Rb2TaSCl5 (I4mm)

Rb2TaSCl5 was modelled from Cs2TaSBr5 (I4mm; itself a constructed crystal) by replacing Cs by Rb, then replacing Br by Cl.

Method
The geometry is from HSE06 (our DFT code, 420 eV cutoff) under symmetry constraints. Values from r2SCAN (our DFT code) and the machine-learned potential PET-OMAD-S follow a separate relaxation.

Computing times, on virtual CPUs of a shared AMD EPYC server
Method | k-points | One run
HSE06 (our DFT code) | 5×5×5 | 52 s on 4 CPUs
r2SCAN (our DFT code) | 5×5×5 | 43 s on 1 CPU
rSCAN (GPAW) | 5×5×5 | not given
OFR2 (VASP) | 5×5×5 | not given
RS-DDH (our DFT code) | 3×3×3 | 95 s on 1 CPU
PET-OMAD-S | n/a | under 1 s on 1 CPU
One run is the wall time to compute the 9-atom cell from scratch, at fixed geometry with those k-points, plus any analysis of its bands, orbitals and charges, which differs between methods. One run of RS-DDH (our DFT code) leaves out the run for its permittivity.

The formation energy's elemental references include the S8 molecule.

Structure
The crystal is tetragonal (I4mm). Its primitive cell in extended XYZ format, in Å:
9
Lattice="-3.5678 3.5678 5.3336 3.5678 -3.5678 5.3336 3.5678 3.5678 -5.3336" pbc="T T T"
S 0 0 0.235
Cl 0 0 5.028
Cl 1.685 1.685 2.697
Cl -1.685 1.685 2.697
Cl 1.883 1.883 -2.637
Cl 1.685 -1.685 2.697
Rb 3.568 0 5.31
Rb 0 3.568 5.31
Ta 0 0 2.432

Stability
At 0 K, HSE06 finds a vibration that is very soft or unstable, though PBEsol in our DFT code finds no imaginary vibration at the zone centre.

Properties
Property | Method and value
Band gap (eV) | HSE06 gives 3.47, r2SCAN gives 2.57
Formation energy (eV/atom) | HSE06 gives −1.731, r2SCAN gives −1.879, PET-OMAD-S gives −1.632
Volume per atom (Å³) | HSE06 gives 30.18, r2SCAN gives 28.74, PET-OMAD-S gives 27.76
Bulk modulus (GPa) | PET-OMAD-S gives 13
Shear modulus (GPa) | PET-OMAD-S gives 6
Debye temperature from elasticity (K) | PET-OMAD-S gives 141

In HSE06 the gap is nearly direct. The hybrid RS-DDH in our DFT code disagrees on the band gap, giving 4.83 eV.